Relaxed structures from a DFT study of B on Si's site at the C core of the basal 90° Shockley partial in SiC (P63mc)

They can include metastable forms and reference structures, such as a clean host or a free molecule. Learned potentials proposed many of the starting structures, and made any amorphous part.

The defect in the dipole's cell (BC448Si447, charge +1), relaxed in r2SCAN:
896
Lattice="19.5527 -20.1928 -1.5565 17.7566 20.1928 1.5522 0 0 12.3107" pbc="T T T"
C 8.903 -5.492 -0.069
C 10.724 -3.016 -0.109
C 17.576 -17.965 -0.013
Si 19.372 -17.34 -0.009
C 19.453 -15.449 -0.01
Si 15.94 -14.792 -0.011
Si 21.244 -14.823 -0.011
C 15.969 -12.904 -0.011
C 21.282 -12.921 -0.013
Si 14.206 -12.271 -0.012
Si 19.512 -12.286 -0.012
Si 24.853 -12.312 -0.02
C 14.204 -10.4 -0.013
C 19.519 -10.395 -0.011
C 24.865 -10.399 -0.014
Si 12.429 -9.786 -0.014
Si 17.741 -9.763 -0.011
Si 23.083 -9.757 -0.012
Si 28.433 -9.765 -0.016
C 12.411 -7.916 -0.019
C 17.718 -7.872 -0.01
C 23.074 -7.845 -0.009
C 28.442 -7.834 -0.009
Si 8.892 -7.342 -0.038
Si 14.166 -7.273 -0.015
Si 19.486 -7.241 -0.009
Si 24.856 -7.203 -0.008
Si 30.235 -7.211 -0.017
C 14.12 -5.396 -0.014
C 19.433 -5.35 -0.007
C 24.828 -5.287 -0.003
C 30.261 -5.29 -0.021
Si 10.667 -4.851 -0.041
Si 5.417 -4.809 -0.023
Si 15.863 -4.745 -0.008
Si 21.196 -4.708 -0.008
Si 32.083 -4.694 -0.011
Si 26.617 -4.627 0.029
C 5.501 -2.924 -0.022
C 15.744 -2.857 -0.007
C 21.081 -2.811 -0.01
C 32.162 -2.785 -0.016
Si 13.934 -2.255 -0.021
Si 3.799 -2.236 0.009
Si 19.256 -2.199 -0.005
Si 24.645 -2.125 0.012
Si 30.376 -2.117 -0.028
C 13.783 -0.367 0.029
C 19.056 -0.313 -0.001
C 36.006 -0.304 -0.004
Si 11.981 0.19 0.047
C 26.565 -2.687 0.086
C 4.059 -0.345 0.07
Si 5.94 0.245 0.122
Si 27.184 0.545 0.352
Si 9.414 0.196 1.189
C 8.105 -3.023 1.341
Si 25.065 0.537 1.421
C 8.967 2.091 1.409
C 20.23 -17.98 1.533
C 22.119 -15.466 1.529
C 16.805 -15.432 1.527
Si 23.921 -14.852 1.521
Si 18.585 -14.806 1.527
C 13.325 -12.882 1.528
C 18.622 -12.911 1.527
C 23.953 -12.939 1.521
Si 16.856 -12.278 1.527
Si 22.178 -12.296 1.525
C 11.549 -10.408 1.526
C 16.858 -10.396 1.527
C 22.19 -10.394 1.527
C 27.54 -10.41 1.522
Si 9.774 -9.802 1.522
Si 15.082 -9.771 1.526
Si 20.407 -9.762 1.528
Si 25.76 -9.758 1.525
C 9.766 -7.939 1.51
C 15.059 -7.889 1.524
C 20.389 -7.861 1.53
C 25.761 -7.833 1.53
Si 11.529 -7.314 1.521
Si 16.82 -7.253 1.528
Si 22.164 -7.227 1.53
Si 27.548 -7.194 1.534
C 6.266 -5.451 1.513
C 11.507 -5.454 1.522
C 16.767 -5.369 1.531
C 22.116 -5.331 1.532
C 27.556 -5.27 1.545
Si 8.043 -4.869 1.451
Si 13.241 -4.781 1.529
Si 18.519 -4.725 1.532
Si 23.889 -4.68 1.534
Si 29.383 -4.663 1.532
C 2.895 -2.87 1.54
C 13.165 -2.895 1.546
C 18.401 -2.832 1.533
C 23.775 -2.783 1.535
C 29.452 -2.761 1.533
Si 6.395 -2.356 1.515
Si 11.393 -2.309 1.488
Si 16.589 -2.217 1.535
Si 21.933 -2.178 1.533
Si 33.117 -2.178 1.528
C 21.697 -0.294 1.531
C 33.352 -0.282 1.506
Si 19.89 0.329 1.54
Si 35.163 0.338 1.528
Si 29.93 0.402 1.518
C 19.726 2.22 1.543
Si 10.752 2.746 1.509
Si 5.184 2.797 1.543
Si 16.15 2.82 1.546
Si 21.466 2.869 1.541
Si 31.861 2.899 1.543
C 5.248 4.697 1.535
C 10.688 4.653 1.529
C 16.067 4.711 1.543
C 21.397 4.75 1.545
C 31.92 4.781 1.543
Si 7.057 5.306 1.507
Si 12.468 5.31 1.539
Si 17.836 5.355 1.543
Si 28.427 5.463 1.547
C 7.077 7.229 1.526
C 12.444 7.223 1.54
C 17.799 7.25 1.543
C 23.12 7.284 1.546
C 28.426 7.323 1.542
Si 10.655 7.85 1.537
Si 16.012 7.868 1.543
Si 21.342 7.89 1.544
Si 26.652 7.921 1.547
C 10.658 9.77 1.541
C 16.008 9.764 1.544
C 21.331 9.767 1.542
C 26.645 9.778 1.538
Si 14.23 10.399 1.543
Si 19.559 10.397 1.543
Si 24.871 10.389 1.539
C 14.253 12.308 1.546
C 19.575 12.288 1.544
C 24.872 12.257 1.534
Si 16.043 12.928 1.546
Si 21.352 12.901 1.541
C 16.098 14.824 1.549
C 21.395 14.783 1.542
Si 17.896 15.449 1.549
Si 27.657 -2.106 1.6
C 11.157 -0.423 1.592
C 1.345 -0.317 1.551
C 16.39 -0.332 1.559
Si 3.157 0.303 1.567
Si 14.564 0.282 1.581
C 3.353 2.194 1.55
C 14.38 2.175 1.55
C 30.083 2.289 1.556
C 24.915 2.383 1.552
Si 26.663 2.998 1.598
C 26.666 4.847 1.571
Si 23.145 5.408 1.55
C 18.007 17.347 1.555
Si 16.258 17.993 1.553
C 28.154 -0.243 1.715
C 6.752 -0.521 1.756
C 8.282 -0.524 2.467
Si 8.818 -2.353 2.896
Si 8.885 -7.335 3.043
C 8.882 -5.477 3.018
Si 10.621 -4.827 3.044
C 10.581 -2.935 3.042
Si 24.679 -2.127 3.045
C 30.798 -0.251 3.018
C 24.409 -0.241 3.004
Si 7.944 2.716 2.968
C 7.954 4.64 3.025
C 17.573 -17.964 3.066
Si 19.368 -17.339 3.069
C 19.451 -15.448 3.067
Si 15.95 -14.779 3.067
Si 21.242 -14.822 3.066
C 15.975 -12.896 3.067
C 21.281 -12.92 3.064
Si 14.208 -12.272 3.068
Si 19.51 -12.286 3.066
Si 24.855 -12.314 3.058
C 14.205 -10.401 3.066
C 19.518 -10.395 3.067
C 24.866 -10.4 3.064
Si 12.431 -9.788 3.063
Si 17.74 -9.764 3.067
Si 23.083 -9.758 3.066
Si 28.433 -9.765 3.064
C 12.415 -7.921 3.058
C 17.716 -7.872 3.068
C 23.075 -7.845 3.069
C 28.442 -7.833 3.073
Si 14.171 -7.279 3.063
Si 19.485 -7.241 3.069
Si 24.857 -7.204 3.069
Si 30.235 -7.211 3.075
C 14.13 -5.404 3.065
C 19.43 -5.351 3.071
C 24.83 -5.29 3.07
C 30.262 -5.291 3.084
Si 5.419 -4.815 3.062
Si 15.869 -4.745 3.072
Si 21.194 -4.71 3.071
Si 32.088 -4.701 3.074
Si 26.619 -4.629 3.074
C 5.511 -2.938 3.065
C 15.764 -2.853 3.079
C 21.076 -2.815 3.071
C 32.179 -2.801 3.079
C 26.571 -2.691 3.075
Si 3.796 -2.247 3.077
Si 13.971 -2.246 3.086
Si 19.253 -2.201 3.074
Si 30.407 -2.123 3.071
C 13.698 -0.366 3.142
C 3.976 -0.349 3.109
C 19.049 -0.316 3.075
C 36 -0.302 3.076
Si 5.771 0.24 3.144
Si 0.507 0.322 3.094
Si 17.243 0.31 3.087
Si 22.546 0.362 3.052
Si 32.561 0.368 3.056
C 6.069 2.131 3.066
C 11.662 2.117 3.085
C 17.07 2.203 3.083
C 22.355 2.247 3.082
C 32.707 2.257 3.077
C 27.527 2.375 3.145
Si 2.489 2.831 3.092
Si 13.451 2.779 3.089
Si 18.822 2.843 3.08
Si 24.068 2.934 3.102
Si 34.487 2.874 3.077
Si 29.279 3.002 3.09
C 13.377 4.679 3.081
C 18.741 4.73 3.081
C 24.031 4.801 3.099
C 29.299 4.85 3.082
Si 9.76 5.274 3.063
Si 15.156 5.333 3.083
Si 20.498 5.376 3.083
Si 25.782 5.45 3.105
Si 31.071 5.44 3.081
C 9.758 7.205 3.074
C 15.122 7.237 3.082
C 20.464 7.263 3.082
C 25.771 7.313 3.089
Si 7.978 7.859 3.069
Si 13.333 7.857 3.081
Si 18.683 7.879 3.082
Si 23.994 7.908 3.085
Si 29.311 7.924 3.082
C 13.333 9.765 3.083
C 18.674 9.766 3.082
C 23.985 9.773 3.079
Si 11.554 10.415 3.081
Si 16.9 10.398 3.082
Si 22.213 10.394 3.08
C 11.569 12.341 3.085
C 16.921 12.297 3.084
C 22.221 12.273 3.079
Si 13.368 12.947 3.084
Si 18.703 12.918 3.084
Si 23.996 12.873 3.072
C 18.758 14.809 3.086
C 13.413 14.851 3.086
Si 20.545 15.429 3.084
Si 15.225 15.465 3.087
C 15.328 17.366 3.089
Si 18.917 17.979 3.094
Si 11.82 0.216 3.184
Si 27.863 0.569 3.428
Si 8.345 0.214 4.29
C 8.068 -3.004 4.492
Si 29.983 0.542 4.49
C 8.797 2.082 4.501
C 20.229 -17.978 4.607
Si 22.039 -17.359 4.61
C 22.118 -15.464 4.603
C 16.803 -15.434 4.606
Si 18.585 -14.807 4.607
Si 23.92 -14.85 4.596
C 13.322 -12.887 4.607
C 18.621 -12.912 4.606
C 23.952 -12.938 4.597
Si 16.856 -12.278 4.607
Si 22.178 -12.295 4.602
C 11.55 -10.407 4.603
C 16.858 -10.396 4.607
C 22.189 -10.394 4.605
C 27.539 -10.411 4.599
Si 9.774 -9.803 4.598
Si 15.083 -9.771 4.605
Si 20.407 -9.76 4.606
Si 25.76 -9.757 4.603
C 9.766 -7.942 4.583
C 15.059 -7.889 4.605
C 20.39 -7.859 4.608
C 25.76 -7.831 4.608
Si 11.528 -7.317 4.589
Si 16.82 -7.254 4.608
Si 22.167 -7.225 4.608
Si 27.543 -7.185 4.612
C 6.263 -5.459 4.596
C 11.506 -5.454 4.582
C 16.768 -5.369 4.611
C 22.122 -5.325 4.609
C 27.534 -5.247 4.624
Si 8.028 -4.864 4.555
Si 13.246 -4.796 4.605
Si 18.521 -4.726 4.612
Si 23.9 -4.673 4.608
Si 29.339 -4.614 4.609
C 2.901 -2.864 4.62
C 13.179 -2.917 4.616
C 18.405 -2.833 4.615
C 23.808 -2.767 4.601
C 29.336 -2.634 4.606
Si 11.414 -2.364 4.626
Si 6.387 -2.296 4.606
Si 16.602 -2.217 4.619
Si 21.944 -2.177 4.605
Si 33.129 -2.178 4.609
C 1.36 -0.317 4.641
C 16.404 -0.332 4.627
C 21.7 -0.294 4.586
C 33.355 -0.283 4.606
Si 14.592 0.286 4.642
Si 19.889 0.328 4.606
Si 35.162 0.339 4.617
Si 25.114 0.394 4.595
C 3.367 2.188 4.634
C 14.397 2.179 4.625
C 19.721 2.219 4.618
C 24.959 2.286 4.631
C 30.137 2.387 4.621
Si 10.684 2.681 4.598
Si 5.204 2.781 4.627
Si 16.159 2.823 4.622
Si 21.46 2.868 4.618
Si 31.894 2.94 4.619
C 10.655 4.617 4.61
C 5.256 4.687 4.615
C 16.072 4.713 4.62
C 21.394 4.751 4.621
C 26.663 4.835 4.647
C 31.938 4.808 4.619
Si 7.065 5.292 4.587
Si 12.452 5.292 4.617
Si 17.839 5.356 4.621
Si 23.139 5.419 4.627
Si 28.426 5.453 4.63
C 7.08 7.221 4.604
C 12.436 7.213 4.618
C 17.8 7.251 4.621
C 23.116 7.291 4.623
C 28.426 7.317 4.623
Si 10.653 7.85 4.614
Si 16.014 7.869 4.62
Si 21.339 7.893 4.621
Si 26.652 7.919 4.625
C 10.658 9.771 4.619
C 16.008 9.765 4.621
C 21.329 9.768 4.619
C 26.645 9.777 4.615
Si 14.231 10.402 4.621
Si 19.558 10.397 4.621
Si 24.87 10.389 4.616
C 14.253 12.311 4.623
C 19.575 12.288 4.622
C 24.869 12.257 4.611
Si 16.043 12.929 4.623
Si 21.351 12.9 4.619
C 16.098 14.825 4.625
C 21.395 14.781 4.62
Si 17.897 15.451 4.626
C 18.007 17.35 4.632
Si 16.256 17.993 4.63
Si 27.384 -2.077 4.667
C 6.598 -0.401 4.686
Si 3.184 0.298 4.667
Si 26.666 2.98 4.671
C 11.025 -0.535 4.836
C 26.894 -0.236 4.779
C 9.485 -0.552 5.513
Si 8.981 -2.382 5.971
C 17.577 -17.965 6.142
Si 19.372 -17.34 6.147
C 19.454 -15.449 6.145
Si 15.94 -14.791 6.144
Si 21.244 -14.823 6.144
C 15.969 -12.903 6.144
C 21.282 -12.921 6.142
Si 14.206 -12.27 6.144
Si 19.512 -12.286 6.144
Si 24.853 -12.312 6.135
C 14.203 -10.398 6.144
C 19.519 -10.395 6.144
C 24.864 -10.399 6.141
Si 12.428 -9.784 6.142
Si 17.741 -9.763 6.145
Si 23.083 -9.757 6.143
Si 28.433 -9.765 6.139
C 12.409 -7.911 6.138
C 17.717 -7.871 6.147
C 23.074 -7.845 6.146
C 28.442 -7.834 6.146
Si 8.885 -7.348 6.12
Si 14.168 -7.279 6.145
Si 19.486 -7.24 6.147
Si 24.856 -7.203 6.147
Si 30.235 -7.211 6.138
C 8.892 -5.501 6.092
C 14.126 -5.403 6.149
C 30.261 -5.29 6.135
Si 10.647 -4.882 6.142
Si 5.418 -4.809 6.134
Si 21.196 -4.708 6.148
Si 32.083 -4.694 6.144
C 5.504 -2.923 6.138
C 21.08 -2.811 6.147
C 32.163 -2.785 6.139
Si 30.376 -2.117 6.127
C 24.254 -0.261 6.107
C 30.642 -0.221 6.082
Si 22.491 0.357 6.134
Si 32.504 0.374 6.127
C 11.688 2.117 6.143
Si 7.955 2.722 6.089
C 7.958 4.644 6.125
Si 9.76 5.278 6.145
Si 7.978 7.859 6.146
C 19.432 -5.35 6.15
C 24.828 -5.287 6.152
Si 15.869 -4.747 6.152
Si 26.617 -4.627 6.184
C 10.656 -3.052 6.159
C 15.766 -2.857 6.161
C 26.565 -2.687 6.241
Si 13.978 -2.253 6.163
Si 3.801 -2.237 6.167
Si 19.255 -2.199 6.154
Si 24.645 -2.125 6.167
C 13.783 -0.368 6.186
C 4.059 -0.345 6.226
C 19.055 -0.313 6.156
C 36.006 -0.304 6.151
Si 11.99 0.223 6.23
Si 0.501 0.323 6.168
Si 17.237 0.309 6.169
C 6.1 2.141 6.183
C 17.068 2.202 6.165
C 22.348 2.247 6.154
C 32.697 2.257 6.155
C 27.515 2.355 6.222
Si 13.464 2.79 6.156
Si 18.822 2.841 6.161
Si 24.065 2.938 6.153
Si 34.484 2.871 6.158
Si 29.27 2.955 6.176
C 13.382 4.685 6.157
C 18.741 4.728 6.16
C 24.029 4.803 6.159
C 29.293 4.822 6.168
Si 15.159 5.336 6.158
Si 20.499 5.375 6.161
Si 25.782 5.448 6.179
Si 31.064 5.431 6.16
C 9.759 7.208 6.152
C 15.124 7.238 6.158
C 20.464 7.262 6.161
C 25.77 7.311 6.166
Si 13.334 7.856 6.156
Si 18.683 7.879 6.16
Si 23.994 7.907 6.162
Si 29.311 7.926 6.159
C 13.334 9.763 6.158
C 18.674 9.765 6.16
C 23.985 9.772 6.156
Si 11.556 10.41 6.158
Si 16.9 10.398 6.16
Si 22.213 10.393 6.158
C 11.575 12.33 6.163
C 16.921 12.298 6.162
C 22.22 12.272 6.157
Si 13.371 12.945 6.164
Si 18.704 12.919 6.161
Si 23.995 12.869 6.152
C 13.419 14.847 6.167
C 18.758 14.81 6.164
Si 20.547 15.431 6.162
Si 15.228 15.464 6.166
C 15.335 17.364 6.169
Si 18.92 17.98 6.174
Si 5.938 0.244 6.278
Si 27.184 0.545 6.507
Si 9.409 0.205 7.358
C 8.096 -3.02 7.528
Si 8.042 -4.869 7.616
Si 25.066 0.537 7.576
C 8.967 2.095 7.567
C 20.23 -17.98 7.688
C 22.119 -15.466 7.684
C 16.805 -15.432 7.683
Si 23.92 -14.851 7.676
Si 18.585 -14.806 7.683
C 13.325 -12.882 7.683
C 18.622 -12.911 7.682
C 23.953 -12.939 7.676
Si 16.856 -12.278 7.682
Si 22.178 -12.295 7.681
C 11.549 -10.409 7.681
C 16.858 -10.396 7.683
C 22.19 -10.394 7.682
C 27.539 -10.41 7.678
Si 9.773 -9.802 7.678
Si 15.083 -9.771 7.683
Si 20.407 -9.762 7.684
Si 25.76 -9.758 7.68
C 9.766 -7.939 7.666
C 15.059 -7.889 7.684
C 20.389 -7.861 7.686
C 25.761 -7.833 7.685
Si 11.528 -7.314 7.685
Si 16.82 -7.254 7.686
Si 22.165 -7.227 7.686
Si 27.548 -7.194 7.689
C 6.265 -5.451 7.671
C 11.505 -5.453 7.694
C 16.766 -5.369 7.691
C 22.116 -5.331 7.688
C 27.556 -5.27 7.701
Si 13.238 -4.782 7.689
Si 18.519 -4.726 7.691
Si 23.889 -4.68 7.689
Si 29.383 -4.663 7.688
C 2.894 -2.869 7.696
C 13.159 -2.895 7.702
C 18.4 -2.833 7.696
C 23.775 -2.783 7.691
C 29.452 -2.761 7.688
Si 6.391 -2.355 7.686
Si 11.386 -2.312 7.719
Si 16.587 -2.218 7.707
Si 21.934 -2.178 7.689
Si 33.117 -2.178 7.683
C 1.346 -0.317 7.706
C 16.39 -0.332 7.718
C 21.697 -0.294 7.686
C 33.352 -0.282 7.661
Si 3.157 0.303 7.723
Si 14.566 0.279 7.744
Si 19.891 0.329 7.697
Si 35.163 0.338 7.683
Si 29.93 0.402 7.673
C 3.353 2.195 7.706
C 14.381 2.174 7.708
C 19.726 2.22 7.698
C 30.084 2.289 7.711
C 24.915 2.383 7.707
Si 10.754 2.747 7.676
Si 5.184 2.797 7.699
Si 16.15 2.819 7.703
Si 21.466 2.869 7.696
Si 31.861 2.9 7.698
C 5.248 4.697 7.69
C 10.688 4.654 7.688
C 16.067 4.71 7.699
C 21.397 4.75 7.7
C 26.666 4.847 7.727
C 31.92 4.781 7.698
Si 7.057 5.306 7.663
Si 12.469 5.31 7.696
Si 17.836 5.355 7.699
Si 23.145 5.408 7.706
Si 28.427 5.463 7.702
C 7.077 7.229 7.682
C 12.444 7.224 7.696
C 17.799 7.25 7.699
C 23.12 7.284 7.702
C 28.426 7.324 7.697
Si 10.655 7.85 7.693
Si 16.012 7.868 7.699
Si 21.341 7.89 7.699
Si 26.651 7.921 7.702
C 10.658 9.77 7.697
C 16.008 9.764 7.699
C 21.331 9.767 7.698
C 26.645 9.779 7.693
Si 14.23 10.399 7.699
Si 19.559 10.397 7.699
Si 24.869 10.387 7.695
C 14.253 12.308 7.702
C 19.575 12.288 7.7
C 24.868 12.253 7.689
Si 16.043 12.928 7.702
Si 21.352 12.901 7.697
C 16.099 14.824 7.704
C 21.396 14.783 7.698
Si 17.897 15.449 7.704
C 18.008 17.347 7.71
Si 16.259 17.993 7.708
Si 27.657 -2.106 7.755
C 11.154 -0.424 7.751
Si 26.663 2.998 7.753
C 6.753 -0.519 7.914
C 28.154 -0.243 7.87
C 8.282 -0.521 8.628
Si 8.848 -2.344 9.076
Si 7.943 2.717 9.126
C 17.573 -17.964 9.221
Si 19.368 -17.339 9.225
C 19.451 -15.448 9.222
Si 15.95 -14.779 9.223
Si 21.242 -14.822 9.221
C 15.976 -12.897 9.223
C 21.281 -12.92 9.22
Si 14.209 -12.273 9.223
Si 19.51 -12.286 9.222
Si 24.855 -12.313 9.213
C 14.206 -10.403 9.222
C 19.518 -10.395 9.223
C 24.866 -10.4 9.219
Si 12.432 -9.791 9.218
Si 17.74 -9.765 9.223
Si 23.083 -9.758 9.221
Si 28.433 -9.765 9.219
C 12.417 -7.927 9.214
C 17.717 -7.873 9.224
C 23.075 -7.845 9.224
C 28.442 -7.833 9.229
Si 8.89 -7.329 9.201
Si 14.168 -7.275 9.222
Si 19.486 -7.242 9.225
Si 24.857 -7.204 9.224
Si 30.235 -7.211 9.23
C 8.89 -5.468 9.176
C 14.123 -5.398 9.227
C 19.431 -5.352 9.228
C 24.83 -5.29 9.225
C 30.262 -5.291 9.239
Si 5.417 -4.814 9.219
Si 10.633 -4.788 9.23
Si 15.862 -4.744 9.233
Si 21.195 -4.71 9.227
Si 32.088 -4.701 9.23
Si 26.62 -4.629 9.229
C 5.504 -2.937 9.228
C 15.738 -2.854 9.248
C 21.077 -2.815 9.228
C 32.179 -2.801 9.234
C 26.571 -2.691 9.23
Si 3.793 -2.246 9.235
Si 19.254 -2.2 9.233
Si 24.68 -2.127 9.2
Si 30.407 -2.123 9.226
C 19.05 -0.315 9.231
C 30.798 -0.251 9.173
C 36 -0.302 9.231
C 24.41 -0.241 9.159
Si 0.507 0.322 9.249
Si 17.244 0.311 9.245
Si 22.547 0.363 9.207
Si 32.561 0.368 9.211
C 6.068 2.132 9.222
C 11.658 2.098 9.249
C 17.071 2.203 9.239
C 22.356 2.248 9.237
C 32.707 2.257 9.233
Si 2.489 2.831 9.248
Si 13.446 2.769 9.248
Si 18.823 2.844 9.236
Si 34.487 2.874 9.232
Si 29.279 3.002 9.245
C 7.954 4.641 9.181
C 13.375 4.674 9.237
C 18.741 4.73 9.237
C 29.299 4.85 9.237
Si 9.759 5.275 9.221
Si 15.154 5.33 9.238
Si 20.499 5.376 9.238
Si 31.071 5.44 9.237
C 9.758 7.206 9.23
C 15.122 7.236 9.237
C 20.464 7.263 9.238
C 25.771 7.313 9.245
Si 7.978 7.86 9.224
Si 13.333 7.857 9.237
Si 18.683 7.879 9.237
Si 23.994 7.908 9.24
Si 29.311 7.924 9.237
C 13.333 9.765 9.238
C 18.674 9.765 9.237
C 23.985 9.772 9.235
Si 11.554 10.415 9.236
Si 16.9 10.398 9.238
Si 22.213 10.394 9.236
C 11.569 12.342 9.24
C 16.921 12.297 9.24
C 22.221 12.273 9.235
Si 13.368 12.948 9.239
Si 18.703 12.918 9.239
Si 23.996 12.874 9.229
C 18.758 14.809 9.242
C 13.413 14.851 9.241
Si 20.545 15.429 9.239
Si 15.225 15.465 9.242
C 15.328 17.366 9.244
Si 18.917 17.979 9.25
C 10.627 -2.891 9.321
Si 13.921 -2.251 9.268
C 13.697 -0.368 9.298
C 3.977 -0.348 9.266
Si 5.774 0.242 9.302
C 27.527 2.375 9.3
Si 24.068 2.934 9.257
C 24.031 4.802 9.255
Si 25.782 5.45 9.26
Si 11.816 0.171 9.367
Si 27.862 0.569 9.583
Si 8.357 0.211 10.447
C 8.066 -3.005 10.645
Si 29.983 0.542 10.645
C 9.767 -7.945 10.738
Si 11.529 -7.322 10.743
C 11.507 -5.472 10.735
Si 8.03 -4.86 10.709
C 21.701 -0.294 10.741
Si 25.115 0.394 10.75
C 8.795 2.081 10.658
Si 7.064 5.293 10.743
C 20.229 -17.978 10.763
Si 22.039 -17.358 10.766
C 22.118 -15.464 10.759
C 16.803 -15.434 10.761
Si 18.585 -14.807 10.762
Si 23.92 -14.85 10.752
C 13.322 -12.888 10.762
C 18.621 -12.912 10.761
C 23.952 -12.938 10.752
Si 16.856 -12.278 10.762
Si 22.178 -12.295 10.758
C 11.55 -10.409 10.758
C 16.858 -10.396 10.762
C 22.19 -10.394 10.76
C 27.539 -10.411 10.755
Si 9.774 -9.804 10.753
Si 15.082 -9.77 10.76
Si 20.408 -9.761 10.761
Si 25.76 -9.757 10.758
C 15.059 -7.888 10.76
C 20.391 -7.859 10.763
C 25.76 -7.831 10.763
Si 16.82 -7.254 10.763
Si 22.167 -7.225 10.763
Si 27.544 -7.185 10.768
C 6.264 -5.459 10.751
C 16.767 -5.371 10.766
C 22.123 -5.325 10.765
C 27.534 -5.247 10.779
Si 13.219 -4.76 10.76
Si 18.519 -4.726 10.767
Si 23.9 -4.673 10.763
Si 29.339 -4.614 10.765
C 2.897 -2.864 10.776
C 13.033 -2.881 10.779
C 18.401 -2.833 10.77
C 23.809 -2.767 10.756
C 29.336 -2.634 10.761
B 11.398 -2.351 10.768
Si 6.388 -2.293 10.761
Si 16.592 -2.217 10.775
Si 21.946 -2.177 10.76
Si 33.128 -2.178 10.765
Si 27.385 -2.077 10.823
C 6.604 -0.4 10.843
C 1.36 -0.317 10.797
C 16.405 -0.331 10.781
C 33.355 -0.284 10.762
Si 3.184 0.299 10.822
Si 14.59 0.282 10.798
Si 19.89 0.329 10.762
Si 35.161 0.339 10.772
C 3.367 2.189 10.79
C 14.399 2.176 10.779
C 19.722 2.22 10.774
C 24.959 2.286 10.786
C 30.136 2.387 10.777
Si 10.682 2.677 10.752
Si 5.203 2.782 10.782
Si 16.158 2.822 10.778
Si 21.46 2.869 10.773
Si 31.894 2.94 10.774
Si 26.666 2.979 10.827
C 10.654 4.615 10.765
C 5.255 4.688 10.77
C 16.072 4.712 10.776
C 21.394 4.752 10.777
C 26.663 4.835 10.802
C 31.938 4.808 10.774
Si 12.45 5.29 10.772
Si 17.838 5.356 10.776
Si 23.139 5.42 10.782
Si 28.426 5.452 10.786
C 7.08 7.221 10.759
C 12.436 7.212 10.773
C 17.8 7.251 10.776
C 23.116 7.292 10.779
C 28.426 7.317 10.778
Si 10.653 7.85 10.77
Si 16.013 7.867 10.776
Si 21.339 7.893 10.777
Si 26.652 7.919 10.78
C 10.658 9.771 10.774
C 16.008 9.764 10.776
C 21.329 9.769 10.775
C 26.645 9.776 10.77
Si 14.231 10.401 10.776
Si 19.559 10.397 10.776
Si 24.871 10.39 10.772
C 14.253 12.311 10.778
C 19.575 12.288 10.777
C 24.872 12.26 10.766
Si 16.043 12.929 10.778
Si 21.351 12.9 10.775
C 16.098 14.825 10.781
C 21.394 14.781 10.776
Si 17.896 15.451 10.781
C 18.006 17.35 10.787
Si 16.256 17.993 10.785
C 26.894 -0.236 10.934
C 11.046 -0.665 10.993
C 9.515 -0.567 11.649
Si 9.024 -2.378 12.084
C 30.642 -0.221 12.237
Si 7.954 2.721 12.244
C 24.254 -0.261 12.262
Si 0.501 0.324 12.323
Si 17.237 0.311 12.323
Si 22.492 0.357 12.29
Si 32.504 0.374 12.282
C 6.099 2.142 12.338
C 11.682 2.1 12.287
C 17.068 2.203 12.319
C 22.348 2.247 12.309
C 32.697 2.257 12.311
Si 13.458 2.781 12.307
Si 18.822 2.842 12.316
Si 24.065 2.938 12.308
Si 34.484 2.871 12.314
Si 29.27 2.955 12.331
C 7.957 4.644 12.28
C 13.379 4.68 12.311
C 18.741 4.729 12.315
C 24.03 4.803 12.315
C 29.293 4.822 12.323
Si 9.76 5.278 12.299
Si 15.157 5.333 12.312
Si 20.499 5.375 12.316
Si 25.782 5.448 12.334
Si 31.065 5.43 12.315
C 9.759 7.208 12.307
C 15.123 7.237 12.314
C 20.464 7.263 12.316
C 25.771 7.311 12.321
Si 7.978 7.86 12.301
Si 13.334 7.855 12.311
Si 18.682 7.878 12.315
Si 23.995 7.908 12.318
Si 29.311 7.925 12.314
C 13.334 9.763 12.313
C 18.674 9.765 12.315
C 23.986 9.773 12.312
Si 11.556 10.41 12.314
Si 16.899 10.398 12.315
Si 22.213 10.393 12.313
C 11.575 12.33 12.318
C 16.921 12.298 12.317
C 22.221 12.272 12.312
Si 13.371 12.945 12.319
Si 18.703 12.919 12.317
Si 23.997 12.87 12.307
C 13.418 14.847 12.322
C 18.757 14.81 12.319
Si 20.545 15.432 12.318
Si 15.228 15.464 12.321
C 15.334 17.364 12.325
Si 18.918 17.98 12.33
C 27.515 2.355 12.377
